Relaxed structures from a DFT study of these cases:
- tricarbonyl(trimethylenemethane)ruthenium adsorbed on a full inhibitor layer of acetic acid (bound by AcOH + OH* → C2H3O2* + H2O; 6.7 per nm²) on amorphous HfO2 with 6.7 OH per nm²
- the reaction [C2H3O2]* + Ru(tmm)(CO)3 → [C2H3O2]Ru(tmm)(CO)2* + CO (Ru(tmm)(CO)3 = tricarbonyl(trimethylenemethane)ruthenium) at a full inhibitor layer of acetic acid (bound by AcOH + OH* → C2H3O2* + H2O; 6.7 per nm²) on amorphous HfO2 with 6.7 OH per nm²
- the reaction Ru(tmm)(CO)3 → Ru(tmm)(CO)2* + CO (Ru(tmm)(CO)3 = tricarbonyl(trimethylenemethane)ruthenium) at a full inhibitor layer of acetic acid (bound by AcOH + OH* → C2H3O2* + H2O; 6.7 per nm²) on amorphous HfO2 with 6.7 OH per nm²
- tricarbonyl(trimethylenemethane)ruthenium adsorbed on a full inhibitor layer of acetic acid (bound by AcOH + OH* → C2H3O2* + H2O; 6.7 per nm²), less one molecule per cell, on amorphous HfO2 with 6.7 OH per nm²
- the reaction O-H* + Ru(tmm)(CO)3 → O-Ru(CO)3(tmm·H)* (Ru(tmm)(CO)3 = tricarbonyl(trimethylenemethane)ruthenium) at a full inhibitor layer of acetic acid (bound by AcOH + OH* → C2H3O2* + H2O; 6.7 per nm²), less one molecule per cell, on amorphous HfO2 with 6.7 OH per nm²
- the reaction [C2H3O2]* + Ru(tmm)(CO)3 → [C2H3O2]Ru(tmm)(CO)2* + CO (Ru(tmm)(CO)3 = tricarbonyl(trimethylenemethane)ruthenium) at a full inhibitor layer of acetic acid (bound by AcOH + OH* → C2H3O2* + H2O; 6.7 per nm²), less one molecule per cell, on amorphous HfO2 with 6.7 OH per nm²
- the reaction Ru(tmm)(CO)3 → Ru(tmm)(CO)2* + CO (Ru(tmm)(CO)3 = tricarbonyl(trimethylenemethane)ruthenium) at a full inhibitor layer of acetic acid (bound by AcOH + OH* → C2H3O2* + H2O; 6.7 per nm²), less one molecule per cell, on amorphous HfO2 with 6.7 OH per nm²

They can include metastable forms and reference structures, such as a clean host or a free molecule. Learned potentials proposed many of the starting structures, and made any amorphous part.

A slab (C23H36Hf28O74Ru), relaxed in r2SCAN+rVV10 with the first 49 atoms held:
162
Lattice="11.0452 0 0 -0.3012 10.8186 0 0 0 32.5" pbc="T T F"
H 3.936 6.808 6
O 4.147 7.473 6.655
H 0.503 1.544 7.021
H 2.618 3.776 7.005
O 1.034 0.885 7.479
O 1.971 3.436 7.627
H 6.892 8.544 7.691
O 1.544 9.102 7.869
O 9.528 8.735 8.066
Hf 3.057 7.979 8.209
H 4.377 10.627 8.22
O 2.018 6.307 8.3
O 4.565 9.685 8.312
O 6.901 8.257 8.61
Hf -0.088 9.996 8.559
O 10.165 4.413 8.75
Hf 2.333 1.742 8.914
O 4.261 1.958 8.916
Hf 1.026 4.792 8.981
H 6.879 6.044 8.958
O 9.872 0.572 9.287
O 6.962 5.309 9.578
O 7.571 2.533 9.751
Hf 8.725 8.243 9.782
O 1.72 0.124 9.932
Hf 5.617 9.168 10.042
O 1.548 3.061 10.13
Hf 8.717 4.309 10.109
O 3.958 7.954 10.117
Hf 5.618 2.347 10.356
O 9.403 6.454 10.389
O 10.53 9.066 10.431
O 5.564 0.263 10.567
Hf 8.797 1.012 10.78
O 7.66 9.826 10.836
O 0.983 5.385 10.872
O 5.046 4.194 10.951
O 6.887 7.56 10.973
O 9.74 2.813 11.216
Hf 6.206 5.764 11.69
O 1.466 8.172 11.661
Hf 0.733 10.249 11.7
Hf -0.152 6.857 11.828
Hf 0.517 3.438 11.92
O 7.726 4.499 11.956
O 4.279 2.079 12.061
O 6.846 1.814 12.203
Hf 3.387 7.977 12.179
O 5.192 9.052 12.168
O 9.963 0.154 12.211
O 0.989 1.48 12.33
O 4.175 6.108 12.338
O 10.296 5.022 12.57
O 2.81 10.176 12.56
Hf 5.177 0.301 12.676
Hf 4.026 3.999 12.701
O 9.401 8.083 12.789
Hf 7.401 8.679 12.772
O 2.132 3.856 13.301
O 6.774 6.817 13.451
O 6.675 10.448 13.512
Hf 7.38 3.123 13.655
O 0.411 9.864 13.698
O 5.633 4.098 13.752
Hf 10.673 1.022 13.92
O 0.445 6.824 13.898
O 10.901 3.083 14.162
O 3.035 8.142 14.222
O 8.745 1.685 14.261
Hf 10.261 5.098 14.536
O 4.279 0.473 14.554
Hf 2.221 10.068 14.652
O 8.264 4.656 14.767
Hf 10.152 8.594 14.902
O 7.934 8.712 14.863
O 1.476 1.112 15.05
Hf 7.883 0.076 15.246
Hf 1.72 3.102 15.196
O 6.506 1.804 15.311
O 9.597 10.54 15.292
O 3.549 5.593 15.354
Hf 7.435 6.643 15.374
O 9.448 6.727 15.406
Hf 1.924 6.83 15.355
O 0.905 4.958 15.672
O 1.049 8.634 15.813
O 3.627 2.964 15.964
O 5.643 7.755 15.996
O 5.727 9.977 16.132
Hf 4.87 1.343 16.308
O 6.262 5.171 16.575
C 5.476 8.823 16.631
H 8.341 3.051 16.744
O 3.004 10.515 16.701
Hf 3.983 4.823 17.057
O 9.667 8.667 17.106
O 0.906 2.775 17.202
C 6.587 4.114 17.229
O 8.102 0.409 17.377
O 2.516 6.631 17.439
O 7.881 7.332 17.383
C 7.988 3.731 17.521
H 0.673 0.118 17.639
O 5.599 3.374 17.55
H 8.621 4.617 17.556
C 2.76 0.259 17.749
C 8.857 8.036 17.816
C 5.005 8.731 18.044
O 6.056 0.908 18.121
O 0.379 6.569 18.053
H 4.178 8.029 18.115
O 3.362 1.238 18.22
C 1.312 3.401 18.209
O 2.397 4.067 18.229
H 1.125 9.47 18.184
C 7.272 0.643 18.302
C 1.176 10.554 18.277
C 1.547 6.691 18.36
H 8.014 3.232 18.485
H 4.757 9.694 18.474
H 5.84 8.285 18.595
O 4.681 5.678 18.828
H 1.32 0.079 19.298
C 8.99 8.1 19.312
C 0.465 3.419 19.439
H 10.869 4.303 19.364
H 10.881 2.533 19.489
O 6.741 5.121 19.498
H 9.834 8.72 19.604
C 7.768 0.626 19.72
C 5.666 5.676 19.685
H 9.119 7.084 19.688
H 8.065 8.486 19.747
H 8.802 0.297 19.773
C 2.002 6.918 19.77
H 2.673 7.777 19.827
H 7.679 1.636 20.13
H 4.993 2.409 20.113
H 2.584 6.052 20.09
H 3.434 3.35 20.289
H 1.072 3.518 20.336
H 6.826 10.798 20.322
H 1.14 7.064 20.416
H 5.201 7.488 20.722
C 4.262 2.855 20.779
C 5.396 6.441 20.956
O 4.287 9.775 21.046
H 4.501 6.054 21.445
H 6.246 6.362 21.631
C 3.925 10.713 21.597
O 0.681 1.096 21.785
C 1.792 1.251 22.022
H 6.423 2.023 22.102
C 4.651 3.27 22.086
Ru 3.637 1.488 22.454
H 2.733 4.194 22.509
C 5.644 2.457 22.715
C 3.578 3.674 22.944
H 5.902 2.651 23.749
H 3.794 3.904 23.981
C 3.516 0.805 24.24
O 3.467 0.42 25.316

A slab (C23H36Hf28O74Ru), relaxed in r2SCAN+rVV10 with the first 49 atoms held:
162
Lattice="11.0452 0 0 -0.3012 10.8186 0 0 0 32.5" pbc="T T F"
H 3.936 6.808 6
O 4.147 7.473 6.655
H 0.503 1.544 7.021
H 2.618 3.776 7.005
O 1.034 0.885 7.479
O 1.971 3.436 7.627
H 6.892 8.544 7.691
O 1.544 9.102 7.869
O 9.528 8.735 8.066
Hf 3.057 7.979 8.209
H 4.377 10.627 8.22
O 2.018 6.307 8.3
O 4.565 9.685 8.312
O 6.901 8.257 8.61
Hf -0.088 9.996 8.559
O 10.165 4.413 8.75
Hf 2.333 1.742 8.914
O 4.261 1.958 8.916
Hf 1.026 4.792 8.981
H 6.879 6.044 8.958
O 9.872 0.572 9.287
O 6.962 5.309 9.578
O 7.571 2.533 9.751
Hf 8.725 8.243 9.782
O 1.72 0.124 9.932
Hf 5.617 9.168 10.042
O 1.548 3.061 10.13
Hf 8.717 4.309 10.109
O 3.958 7.954 10.117
Hf 5.618 2.347 10.356
O 9.403 6.454 10.389
O 10.53 9.066 10.431
O 5.564 0.263 10.567
Hf 8.797 1.012 10.78
O 7.66 9.826 10.836
O 0.983 5.385 10.872
O 5.046 4.194 10.951
O 6.887 7.56 10.973
O 9.74 2.813 11.216
Hf 6.206 5.764 11.69
O 1.466 8.172 11.661
Hf 0.733 10.249 11.7
Hf -0.152 6.857 11.828
Hf 0.517 3.438 11.92
O 7.726 4.499 11.956
O 4.279 2.079 12.061
O 6.846 1.814 12.203
Hf 3.387 7.977 12.179
O 5.192 9.052 12.168
O 9.964 0.156 12.21
O 0.99 1.481 12.331
O 4.175 6.108 12.338
O 10.296 5.021 12.571
O 2.81 10.175 12.558
Hf 5.18 0.302 12.674
Hf 4.026 3.999 12.701
O 9.4 8.084 12.788
Hf 7.4 8.679 12.773
O 2.133 3.855 13.304
O 6.773 6.818 13.453
O 6.675 10.449 13.513
Hf 7.38 3.125 13.657
O 5.633 4.102 13.75
O 0.411 9.865 13.697
Hf 10.675 1.023 13.921
O 0.444 6.824 13.896
O 10.903 3.083 14.166
O 3.035 8.141 14.221
O 8.746 1.686 14.26
Hf 10.26 5.096 14.537
O 4.279 0.473 14.552
Hf 2.222 10.065 14.645
O 8.263 4.654 14.771
Hf 10.151 8.593 14.899
O 7.932 8.713 14.864
O 1.477 1.112 15.054
Hf 7.885 0.079 15.246
Hf 1.723 3.104 15.203
O 6.504 1.811 15.309
O 9.598 10.54 15.29
O 3.55 5.598 15.358
Hf 7.435 6.645 15.376
O 9.447 6.727 15.404
Hf 1.922 6.828 15.355
O 0.905 4.958 15.671
O 1.047 8.632 15.808
O 3.635 2.969 15.965
O 5.64 7.756 16.01
O 5.727 9.979 16.131
Hf 4.87 1.343 16.302
O 6.265 5.179 16.582
C 5.477 8.829 16.637
O 3.004 10.493 16.691
H 8.349 3.066 16.789
Hf 3.99 4.835 17.064
O 9.671 8.669 17.102
O 0.93 2.786 17.22
C 6.588 4.126 17.245
O 8.102 0.427 17.367
O 2.5 6.631 17.441
O 7.883 7.338 17.385
H 0.656 0.117 17.599
O 5.602 3.391 17.574
C 7.988 3.755 17.555
H 8.618 4.643 17.582
C 2.742 0.238 17.724
C 8.86 8.042 17.815
O 0.358 6.544 18.04
O 6.053 0.915 18.107
H 4.18 8.046 18.13
C 5.012 8.742 18.056
H 1.089 9.457 18.136
O 3.339 1.22 18.201
C 1.359 3.38 18.236
O 2.44 4.055 18.248
C 1.151 10.539 18.24
C 7.272 0.665 18.293
C 1.523 6.68 18.355
H 8.007 3.267 18.525
H 4.775 9.71 18.485
H 5.849 8.29 18.598
O 4.678 5.72 18.825
H 1.288 0.058 19.261
C 8.994 8.115 19.31
H 10.955 2.477 19.522
C 0.56 3.348 19.496
H -0.061 4.25 19.499
O 6.731 5.194 19.543
H 9.839 8.736 19.598
H 8.84 0.453 19.745
C 7.773 0.657 19.707
C 5.653 5.752 19.691
H 9.117 7.102 19.694
H 8.072 8.51 19.742
C 1.964 6.922 19.766
H 2.584 7.819 19.82
H 3.732 2.428 20.065
H 2.59 6.088 20.086
H 7.545 1.617 20.175
H 6.923 10.723 20.276
H 3.998 0.018 20.445
H 1.211 3.381 20.368
H 1.096 7.025 20.413
H 4.982 7.54 20.68
C 5.355 6.549 20.942
C 4.246 2.602 21
H 4.529 3.625 21.22
C 4.514 0.234 21.372
H 4.563 6.058 21.513
C 5.036 1.553 21.557
H 6.247 6.63 21.559
O 0.59 0.81 21.68
H 4.709 10.22 21.86
C 1.619 1.111 22.087
Ru 3.349 1.531 22.775
C 5.574 1.814 22.856
H 5.883 2.824 23.098
H 6.092 1.019 23.378
C 2.86 3.118 23.726
C 3.261 0.309 24.245
O 2.595 4.096 24.258
O 2.943 10.384 25.114

A slab (C23H36Hf28O74Ru), relaxed in r2SCAN+rVV10 with the first 49 atoms held:
162
Lattice="11.0452 0 0 -0.3012 10.8186 0 0 0 32.5" pbc="T T F"
H 3.936 6.808 6
O 4.147 7.473 6.655
H 0.503 1.544 7.021
H 2.618 3.776 7.005
O 1.034 0.885 7.479
O 1.971 3.436 7.627
H 6.892 8.544 7.691
O 1.544 9.102 7.869
O 9.528 8.735 8.066
Hf 3.057 7.979 8.209
H 4.377 10.627 8.22
O 2.018 6.307 8.3
O 4.565 9.685 8.312
O 6.901 8.257 8.61
Hf -0.088 9.996 8.559
O 10.165 4.413 8.75
Hf 2.333 1.742 8.914
O 4.261 1.958 8.916
Hf 1.026 4.792 8.981
H 6.879 6.044 8.958
O 9.872 0.572 9.287
O 6.962 5.309 9.578
O 7.571 2.533 9.751
Hf 8.725 8.243 9.782
O 1.72 0.124 9.932
Hf 5.617 9.168 10.042
O 1.548 3.061 10.13
Hf 8.717 4.309 10.109
O 3.958 7.954 10.117
Hf 5.618 2.347 10.356
O 9.403 6.454 10.389
O 10.53 9.066 10.431
O 5.564 0.263 10.567
Hf 8.797 1.012 10.78
O 7.66 9.826 10.836
O 0.983 5.385 10.872
O 5.046 4.194 10.951
O 6.887 7.56 10.973
O 9.74 2.813 11.216
Hf 6.206 5.764 11.69
O 1.466 8.172 11.661
Hf 0.733 10.249 11.7
Hf -0.152 6.857 11.828
Hf 0.517 3.438 11.92
O 7.726 4.499 11.956
O 4.279 2.079 12.061
O 6.846 1.814 12.203
Hf 3.387 7.977 12.179
O 5.192 9.052 12.168
O 9.964 0.154 12.21
O 0.989 1.481 12.33
O 4.174 6.108 12.338
O 10.297 5.022 12.571
O 2.81 10.176 12.561
Hf 5.175 0.301 12.675
Hf 4.025 3.999 12.699
O 9.402 8.084 12.788
Hf 7.4 8.68 12.771
O 2.133 3.855 13.304
O 6.773 6.819 13.45
O 6.674 10.45 13.511
Hf 7.378 3.124 13.657
O 5.632 4.103 13.749
O 0.412 9.864 13.697
Hf 10.674 1.023 13.92
O 0.444 6.825 13.899
O 10.902 3.082 14.164
O 3.034 8.141 14.222
O 8.745 1.685 14.259
Hf 10.26 5.096 14.537
O 4.279 0.473 14.555
Hf 2.22 10.067 14.653
O 8.264 4.653 14.769
Hf 10.151 8.593 14.899
O 7.933 8.713 14.861
O 1.475 1.111 15.05
Hf 7.884 0.077 15.243
Hf 1.722 3.101 15.2
O 6.503 1.812 15.308
O 9.597 10.54 15.289
O 3.548 5.595 15.364
Hf 7.433 6.644 15.372
O 9.446 6.726 15.403
Hf 1.922 6.83 15.358
O 0.905 4.955 15.673
O 1.051 8.637 15.813
O 3.629 2.966 15.975
O 5.641 7.759 15.995
O 5.728 9.982 16.127
Hf 4.87 1.345 16.305
O 6.258 5.173 16.567
C 5.474 8.829 16.627
O 3 10.524 16.704
H 8.339 3.057 16.78
Hf 3.975 4.832 17.072
O 9.668 8.667 17.104
O 0.922 2.778 17.21
C 6.583 4.127 17.236
O 8.106 0.417 17.369
O 2.498 6.621 17.445
O 7.879 7.337 17.376
C 7.983 3.752 17.543
O 5.6 3.394 17.579
H 8.616 4.638 17.563
H 0.674 0.13 17.688
C 2.764 0.249 17.765
C 8.859 8.032 17.812
O 0.352 6.559 18.02
C 5.001 8.743 18.04
O 6.059 0.915 18.107
H 4.164 8.053 18.115
O 3.366 1.224 18.247
C 1.312 3.414 18.218
H 1.123 9.454 18.162
C 7.273 0.643 18.293
O 2.409 4.058 18.258
C 1.185 10.533 18.296
C 1.515 6.666 18.353
H 8.004 3.268 18.515
H 4.764 9.71 18.467
H 5.832 8.289 18.59
O 4.687 5.719 18.815
H 10.744 4.267 19.235
H 1.353 0.016 19.333
C 8.994 8.085 19.308
C 0.422 3.466 19.418
H 10.919 2.531 19.527
O 6.767 5.259 19.494
H 9.882 8.641 19.6
C 7.758 0.593 19.712
C 5.673 5.781 19.666
H 9.036 7.064 19.689
H 8.102 8.548 19.736
H 8.809 0.321 19.76
C 1.949 6.865 19.772
H 4.607 2.368 19.903
H 2.555 7.768 19.857
H 2.586 6.032 20.07
H 7.592 1.565 20.18
H 0.981 3.708 20.318
H 6.854 10.696 20.274
H 1.076 6.936 20.417
H 4.96 7.536 20.681
C 4.943 2.794 20.839
H 5.908 3.288 20.825
H 2.431 1.975 20.936
C 5.365 6.554 20.925
O 3.821 9.752 20.884
H 4.595 6.026 21.491
H 6.26 6.653 21.536
C 4.068 10.657 21.545
C 3.979 3.209 21.806
C 2.798 2.401 21.862
Ru 4.659 1.405 22.585
H 2.064 2.589 22.637
C 6.518 1.164 22.97
C 4.512 3.587 23.081
H 5.468 4.093 23.113
O 7.64 1.05 23.167
H 3.828 3.807 23.892
C 3.977 0.73 24.244
O 3.551 0.355 25.237

A slab (C16H30Hf28O71), relaxed in r2SCAN+rVV10 with the first 49 atoms held:
145
Lattice="11.0452 0 0 -0.3012 10.8186 0 0 0 30" pbc="T T F"
H 3.936 6.808 6
O 4.147 7.473 6.655
H 0.503 1.544 7.021
H 2.618 3.776 7.005
O 1.034 0.885 7.479
O 1.971 3.436 7.627
H 6.892 8.544 7.691
O 1.544 9.102 7.87
O 9.528 8.735 8.066
Hf 3.057 7.979 8.209
H 4.377 10.627 8.22
O 2.018 6.307 8.3
O 4.565 9.685 8.312
O 6.901 8.257 8.61
Hf -0.088 9.996 8.559
O 10.165 4.413 8.75
Hf 2.333 1.742 8.914
O 4.261 1.958 8.916
Hf 1.026 4.792 8.981
H 6.879 6.044 8.958
O 9.872 0.572 9.287
O 6.962 5.309 9.578
O 7.571 2.533 9.751
Hf 8.725 8.243 9.782
O 1.72 0.124 9.932
Hf 5.617 9.168 10.042
O 1.548 3.061 10.13
Hf 8.717 4.309 10.109
O 3.958 7.954 10.117
Hf 5.618 2.347 10.356
O 9.403 6.454 10.389
O 10.53 9.066 10.431
O 5.564 0.263 10.567
Hf 8.797 1.012 10.78
O 7.66 9.826 10.836
O 0.983 5.385 10.872
O 5.046 4.194 10.951
O 6.887 7.56 10.973
O 9.74 2.813 11.216
Hf 6.206 5.764 11.69
O 1.466 8.172 11.661
Hf 0.733 10.249 11.7
Hf -0.152 6.857 11.828
Hf 0.517 3.438 11.92
O 7.726 4.499 11.956
O 4.279 2.079 12.061
O 6.846 1.814 12.203
Hf 3.387 7.977 12.179
O 5.192 9.052 12.168
O 9.962 0.153 12.21
O 0.988 1.48 12.327
O 4.175 6.109 12.336
O 10.295 5.021 12.568
O 2.807 10.175 12.557
Hf 5.182 0.302 12.672
Hf 4.024 4 12.701
O 9.399 8.084 12.788
Hf 7.401 8.684 12.77
O 2.129 3.857 13.306
O 6.777 6.819 13.453
O 6.676 10.45 13.519
Hf 7.377 3.124 13.662
O 5.634 4.11 13.744
O 0.41 9.863 13.696
Hf 10.674 1.023 13.918
O 0.444 6.823 13.894
O 10.902 3.082 14.161
O 3.03 8.141 14.221
O 8.747 1.686 14.257
O 4.286 0.46 14.548
Hf 10.255 5.094 14.534
Hf 2.221 10.064 14.647
O 8.269 4.644 14.786
Hf 10.153 8.598 14.895
O 7.934 8.716 14.866
O 1.48 1.112 15.042
Hf 1.71 3.105 15.204
Hf 7.886 0.09 15.252
O 6.503 1.819 15.306
O 3.534 5.599 15.347
O 9.597 10.545 15.29
Hf 7.441 6.664 15.37
O 9.45 6.729 15.404
Hf 1.914 6.828 15.356
O 0.887 4.958 15.682
O 1.042 8.632 15.812
O 3.629 2.96 15.948
O 5.662 7.765 16.021
O 5.746 9.985 16.151
Hf 4.857 1.338 16.292
O 6.261 5.189 16.519
C 5.481 8.834 16.65
O 3.009 10.494 16.687
H 8.38 3.09 17.05
Hf 3.953 4.82 17.055
O 9.662 8.684 17.084
O 0.886 2.727 17.21
C 6.579 4.166 17.212
O 8.11 0.478 17.379
O 2.487 6.611 17.444
O 7.909 7.315 17.423
O 5.618 3.416 17.555
H 8.597 4.773 17.595
H 0.682 0.038 17.684
C 2.768 0.235 17.741
C 7.964 3.89 17.669
C 8.865 8.067 17.82
H 4.009 8.193 18.023
C 4.951 8.74 18.043
O 6.041 0.938 18.085
O 3.351 1.233 18.19
C 1.368 3.291 18.221
O 2.389 4.046 18.168
O 0.377 6.546 18.152
H 1.189 9.411 18.21
C 7.26 0.712 18.29
C 1.212 10.496 18.3
C 1.559 6.643 18.409
H 4.833 9.708 18.518
H 5.648 8.106 18.595
H 7.923 3.534 18.699
O 4.764 5.72 18.736
H 1.378 0.016 19.326
C 9.019 8.217 19.309
H -0.018 2.328 19.532
H 9.723 9.013 19.542
C 0.732 3.114 19.559
C 7.72 0.714 19.718
H 9.406 7.276 19.703
H 8.805 0.71 19.784
H 0.26 4.063 19.832
C 2.08 6.798 19.808
H 8.052 8.408 19.776
C 5.087 5.25 19.922
H 2.883 7.533 19.852
H 6.967 6.274 19.958
H 2.503 5.843 20.132
H 7.287 1.568 20.24
H 7.028 10.637 20.207
H 1.507 2.904 20.297
O 4.599 4.252 20.42
H 1.264 7.078 20.471
C 6.124 6.091 20.627
H 5.691 7.066 20.865
H 6.454 5.611 21.546

A slab (C23H36Hf28O74Ru), relaxed in r2SCAN+rVV10 with the first 49 atoms held:
162
Lattice="11.0452 0 0 -0.3012 10.8186 0 0 0 32.5" pbc="T T F"
H 3.936 6.808 6
O 4.147 7.473 6.655
H 0.503 1.544 7.021
H 2.618 3.776 7.005
O 1.034 0.885 7.479
O 1.971 3.436 7.627
H 6.892 8.544 7.691
O 1.544 9.102 7.869
O 9.528 8.735 8.066
Hf 3.057 7.979 8.209
H 4.377 10.627 8.22
O 2.018 6.307 8.3
O 4.565 9.685 8.312
O 6.901 8.257 8.61
Hf -0.088 9.996 8.559
O 10.165 4.413 8.75
Hf 2.333 1.742 8.914
O 4.261 1.958 8.916
Hf 1.026 4.792 8.981
H 6.879 6.044 8.958
O 9.872 0.572 9.287
O 6.962 5.309 9.578
O 7.571 2.533 9.751
Hf 8.725 8.243 9.782
O 1.72 0.124 9.932
Hf 5.617 9.168 10.042
O 1.548 3.061 10.13
Hf 8.717 4.309 10.109
O 3.958 7.954 10.117
Hf 5.618 2.347 10.356
O 9.403 6.454 10.389
O 10.53 9.066 10.431
O 5.564 0.263 10.567
Hf 8.797 1.012 10.78
O 7.66 9.826 10.836
O 0.983 5.385 10.872
O 5.046 4.194 10.951
O 6.887 7.56 10.973
O 9.74 2.813 11.216
Hf 6.206 5.764 11.69
O 1.466 8.172 11.661
Hf 0.733 10.249 11.7
Hf -0.152 6.857 11.828
Hf 0.517 3.438 11.92
O 7.726 4.499 11.956
O 4.279 2.079 12.061
O 6.846 1.814 12.203
Hf 3.387 7.977 12.179
O 5.192 9.052 12.168
O 9.964 0.152 12.209
O 0.988 1.48 12.327
O 4.175 6.11 12.334
O 10.295 5.022 12.57
O 2.809 10.175 12.56
Hf 5.181 0.302 12.673
Hf 4.024 4.001 12.703
O 9.401 8.085 12.79
Hf 7.401 8.683 12.77
O 2.128 3.854 13.301
O 6.776 6.821 13.453
O 6.675 10.448 13.515
Hf 7.379 3.123 13.661
O 5.637 4.111 13.742
O 0.413 9.864 13.697
Hf 10.678 1.022 13.918
O 0.445 6.823 13.896
O 10.903 3.082 14.164
O 3.031 8.138 14.223
O 8.75 1.685 14.252
Hf 10.256 5.094 14.536
O 4.288 0.459 14.55
Hf 2.224 10.068 14.652
O 8.269 4.645 14.79
Hf 10.153 8.599 14.899
O 7.934 8.713 14.868
O 1.487 1.114 15.042
Hf 7.888 0.088 15.247
Hf 1.714 3.108 15.201
O 6.506 1.823 15.304
O 3.524 5.58 15.311
O 9.599 10.543 15.288
Hf 7.442 6.661 15.371
O 9.452 6.73 15.401
Hf 1.911 6.832 15.354
O 0.889 4.958 15.684
O 1.045 8.636 15.814
O 3.642 2.967 15.935
O 5.661 7.757 16.035
O 5.742 9.98 16.144
Hf 4.866 1.334 16.298
O 6.252 5.176 16.52
C 5.489 8.833 16.659
O 3.021 10.489 16.697
H 8.373 3.085 17.036
Hf 3.96 4.82 17.017
O 9.657 8.673 17.098
O 0.901 2.721 17.21
C 6.572 4.154 17.218
O 8.115 0.453 17.357
O 2.557 6.613 17.433
O 7.913 7.289 17.419
O 5.608 3.412 17.57
H 8.587 4.758 17.614
C 2.79 0.245 17.748
C 7.956 3.872 17.672
H 0.704 0.073 17.776
C 8.874 8.031 17.828
O 6.062 0.936 18.083
O 2.4 4.062 18.141
O 0.433 6.6 18.084
H 4.081 8.156 18.078
C 4.992 8.75 18.065
O 3.367 1.263 18.163
C 1.397 3.279 18.217
H 1.217 9.421 18.226
C 7.272 0.656 18.282
C 1.254 10.502 18.346
C 1.607 6.663 18.38
H 4.84 9.717 18.53
H 5.737 8.166 18.612
H 7.916 3.492 18.694
O 4.803 5.716 18.752
C 9.04 8.127 19.319
H 1.17 10.813 19.385
H 0.021 2.319 19.542
C 0.821 3.054 19.572
H 9.781 8.879 19.578
C 7.737 0.56 19.7
H 9.381 7.155 19.682
H 8.804 0.358 19.752
C 2.089 6.8 19.794
H 8.085 8.349 19.798
C 5.047 5.218 19.913
H 2.904 7.52 19.87
H 0.435 4.004 19.951
H 2.475 5.832 20.124
H 7.494 1.483 20.224
H 1.624 2.738 20.241
H 6.879 10.589 20.209
O 4.483 4.179 20.302
H 7.043 5.806 20.319
H 1.259 7.094 20.433
C 6.047 5.97 20.74
H 5.849 7.039 20.666
O 4.435 0.199 20.836
C 4.575 1.283 21.211
H 6.035 5.642 21.776
Ru 4.752 2.941 22.081
C 6.621 2.97 22.161
O 7.769 2.973 22.302
H 2.093 3.973 22.357
C 5.91 9.187 22.535
H 2.053 2.185 22.796
C 2.609 3.115 22.775
H 3.881 5.418 23.22
O 5.091 9.006 23.286
C 4.374 4.538 23.622
C 3.614 3.339 23.76
H 3.903 1.212 24.118
C 4.401 2.174 24.079
H 5.192 4.72 24.307
H 5.236 2.289 24.76
